Relaxed surfaces of HfZrO4 (P-4m2)

Miller indices refer to the conventional cell with roughly a = 3.6 Å, c = 5.3 Å. A slab's termination, or an adsorbate's site, needn't be the most stable one. Unless it was free, the lattice is the bulk crystal's, which may come from another functional.

A (102) slab (5 Hf, 20 O and 5 Zr atoms), relaxed in r2SCAN+rVV10 with the first 12 atoms held:
30
Lattice="3.5811 0 0 0 8.8446 0 0 0 26.1279" pbc="T T F"
Hf 0 0.145 11.494
O 0 2.507 11.702
O 0 6.938 11.715
O 1.791 0.747 12.324
O 1.791 5.178 12.337
Zr 1.791 3.117 12.545
Hf 0 6.09 13.595
O 0 4.038 13.816
O 0 8.452 13.803
O 1.791 2.278 14.438
O 1.791 6.691 14.426
Zr 1.791 0.218 14.646
O 0 8.75 7.436
Zr 1.791 0.385 8.265
O 1.791 2.433 8.252
Hf 0 3.072 9.495
O 0 5.339 9.525
O 0 1.066 9.705
O 1.791 7.985 10.014
O 1.791 3.686 10.377
Zr 1.791 5.96 10.447
Hf 0 3.255 15.691
O 0 5.506 15.773
O 0 1.236 16.142
O 1.791 8.148 16.44
O 1.791 3.84 16.604
Zr 1.791 6.136 16.672
Hf 0 0.009 17.86
O 0 6.815 17.895
O 1.791 0.481 18.679

A (100) slab (8 Hf, 32 O and 8 Zr atoms), relaxed in r2SCAN+rVV10 with the first 18 atoms held:
48
Lattice="3.5811 0 0 0 10.379 0 0 0 29.3242" pbc="T T F"
Hf 0 0 12.872
O 1.791 1.025 12.872
O 1.791 3.635 12.872
Hf 0 5.189 12.872
O 1.791 6.215 12.872
O 1.791 8.825 12.872
O 0 1.554 14.662
Zr 1.791 2.595 14.662
O 0 4.164 14.662
O 0 6.744 14.662
Zr 1.791 7.784 14.662
O 0 9.354 14.662
Hf 0 0 16.453
O 1.791 1.025 16.453
O 1.791 3.635 16.453
Hf 0 5.189 16.453
O 1.791 6.215 16.453
O 1.791 8.825 16.453
O 0 1.366 7.544
O 0 3.97 7.585
Zr 1.791 2.613 7.785
O 1.791 6.256 9.195
O 1.791 9.171 9.193
Hf 0 0.101 9.344
Hf 0 5.195 9.33
O 1.791 1.266 9.353
O 1.791 3.745 9.411
Zr 1.791 7.874 10.853
O 0 6.771 10.986
O 0 1.51 11.07
Zr 1.791 2.607 11.149
O 0 4.138 11.1
O 0 9.344 11.065
Zr 1.791 7.797 18.175
O 0 9.327 18.225
O 0 1.582 18.338
O 0 4.154 18.26
O 0 6.7 18.254
Zr 1.791 2.684 18.471
O 1.791 8.934 19.914
Hf 0 0.006 19.994
Hf 0 5.291 19.98
O 1.791 6.455 19.971
O 1.791 1.067 20.129
O 1.791 3.982 20.131
Zr 1.791 7.802 21.539
O 0 9.159 21.739
O 0 6.555 21.78

A (001) slab (3 Hf, 12 O and 3 Zr atoms), relaxed in r2SCAN+rVV10 with the first 8 atoms held:
18
Lattice="3.5811 0 0 0 3.5811 0 0 0 30.0394" pbc="T T F"
O 0 1.791 12.16
O 1.791 0 12.689
Hf 0 0 13.715
O 0 1.791 14.74
O 1.791 0 15.269
Zr 1.791 1.791 16.309
O 0 1.791 17.35
O 1.791 0 17.879
O 1.791 0 7.558
Hf 0 0 8.492
O 0 1.791 9.421
O 1.791 0 10.14
Zr 1.791 1.791 11.127
Hf 0 0 18.897
O 0 1.791 19.874
O 1.791 0 20.575
Zr 1.791 1.791 21.528
O 0 1.791 22.479

A (101) slab (5 Hf, 20 O and 5 Zr atoms), relaxed in r2SCAN+rVV10 with the first 10 atoms held:
30
Lattice="3.5811 0 0 0 6.3051 0 0 0 28.5638" pbc="T T F"
O 1.791 3.081 11.912
O 0 0.377 12.222
O 1.791 5.229 13.395
O 0 2.5 13.687
Hf 0 0.203 14.278
Zr 1.791 3.356 14.278
O 1.791 1.047 14.86
O 0 4.648 15.169
O 1.791 3.195 16.342
O 0 0.466 16.634
O 1.791 3.1 7.55
O 0 0.245 7.757
Zr 1.791 1.216 8.365
Hf 0 4.274 8.5
O 1.791 5.139 9.063
O 0 2.404 9.305
O 1.791 0.993 10.447
O 0 4.529 10.713
Hf 0 2.235 11.35
Zr 1.791 5.425 11.307
Zr 1.791 1.324 17.203
Hf 0 4.447 17.249
O 1.791 5.32 17.835
O 0 2.58 18.11
O 1.791 1.164 19.253
O 0 4.71 19.502
Zr 1.791 5.6 20.082
Hf 0 2.356 20.17
O 1.791 3.28 20.795
O 0 0.481 21

A (103) slab (7 Hf, 28 O and 7 Zr atoms), relaxed in r2SCAN+rVV10 with the first 20 atoms held:
42
Lattice="3.5811 0 0 0 11.9309 0 0 0 27.7634" pbc="T T F"
Zr 1.791 4.998 11.552
Hf 0 10.964 11.552
O 1.791 7.063 11.71
O 0 1.321 12.173
O 1.791 11.409 12.475
O 0 5.681 12.965
Zr 1.791 1.774 13.11
Hf 0 7.739 13.11
O 1.791 3.838 13.268
O 0 10.027 13.73
O 1.791 8.185 14.033
O 0 2.456 14.523
Hf 0 4.514 14.667
Zr 1.791 10.48 14.667
O 1.791 0.614 14.825
O 0 6.803 15.288
O 1.791 4.96 15.59
O 0 11.163 16.081
Hf 0 1.29 16.225
Zr 1.791 7.255 16.225
O 0 11.508 7.508
Zr 1.791 11.84 8.407
O 1.791 1.912 8.754
O 0 7.805 9.163
O 0 0.299 9.944
Zr 1.791 8.3 9.99
O 1.791 10.324 9.958
Hf 0 2.292 10.11
O 0 4.577 10.53
O 1.791 2.758 11.072
O 0 8.954 11.454
O 1.791 9.27 16.333
O 0 3.51 16.715
O 1.791 1.677 17.234
Zr 1.791 3.992 17.694
O 1.791 5.995 17.838
O 0 7.913 17.839
Hf 0 9.931 17.78
O 1.791 10.415 18.598
O 0 4.418 19.038
Hf 0 6.414 19.36
O 1.791 6.74 20.248

A (101) slab (7 Hf, 28 O and 7 Zr atoms), relaxed in r2SCAN+rVV10 with the first 14 atoms held:
42
Lattice="3.5811 0 0 0 6.3051 0 0 0 34.4587" pbc="T T F"
Hf 0 0.203 14.278
Zr 1.791 3.356 14.278
O 1.791 1.047 14.86
O 0 4.648 15.169
O 1.791 3.195 16.342
O 0 0.466 16.634
Zr 1.791 1.322 17.225
Hf 0 4.475 17.225
O 1.791 5.319 17.807
O 0 2.614 18.116
O 1.791 1.162 19.29
O 0 4.737 19.582
Hf 0 2.441 20.172
Zr 1.791 5.593 20.172
O 1.791 3.111 7.563
O 0 0.254 7.765
Zr 1.791 1.223 8.375
Hf 0 4.28 8.509
O 1.791 5.155 9.07
O 0 2.408 9.314
O 1.791 1.009 10.461
O 0 4.526 10.712
Zr 1.791 5.429 11.31
Hf 0 2.239 11.36
O 1.791 3.102 11.934
O 0 0.36 12.211
O 1.791 5.235 13.397
O 0 2.486 13.69
O 1.791 3.297 20.75
O 0 0.574 21.062
O 1.791 5.449 22.248
O 0 2.682 22.507
Hf 0 0.375 23.141
Zr 1.791 3.556 23.089
O 1.791 1.256 23.732
O 0 4.801 23.991
O 1.791 3.397 25.14
O 0 0.626 25.389
Zr 1.791 1.523 25.968
Hf 0 4.585 26.055
O 1.791 5.508 26.684
O 0 2.706 26.883

A (102) slab (8 Hf, 32 O and 8 Zr atoms), relaxed in r2SCAN+rVV10 with the first 18 atoms held:
48
Lattice="3.5811 0 0 0 8.8446 0 0 0 32.4314" pbc="T T F"
Hf 0 6.09 13.595
O 0 4.038 13.816
O 0 8.452 13.803
O 1.791 2.278 14.438
O 1.791 6.691 14.426
Zr 1.791 0.218 14.646
Hf 0 3.19 15.697
O 0 1.138 15.917
O 0 5.552 15.905
O 1.791 3.791 16.527
O 1.791 8.223 16.539
Zr 1.791 6.162 16.747
Hf 0 0.29 17.798
O 0 2.652 18.006
O 0 7.083 18.018
O 1.791 0.892 18.628
O 1.791 5.323 18.64
Zr 1.791 3.262 18.848
O 0 8.809 7.383
Zr 1.791 0.407 8.231
O 1.791 2.462 8.286
Hf 0 3.072 9.521
O 0 5.313 9.508
O 0 1.059 9.683
O 1.791 7.941 9.927
O 1.791 3.706 10.418
Zr 1.791 5.944 10.439
Hf 0 0.085 11.434
O 0 2.52 11.723
O 0 6.9 11.666
O 1.791 0.66 12.236
O 1.791 5.229 12.39
Zr 1.791 3.161 12.554
Hf 0 6.193 19.894
O 0 4.135 20.06
O 0 8.681 20.186
O 1.791 6.824 20.711
O 1.791 2.463 20.79
Zr 1.791 0.421 21.003
Hf 0 3.416 21.996
O 0 5.631 22.031
O 0 1.421 22.52
O 1.791 8.3 22.762
O 1.791 4.013 22.922
Zr 1.791 6.28 22.947
Hf 0 0.134 24.191
O 0 6.931 24.162
O 1.791 0.572 25.028
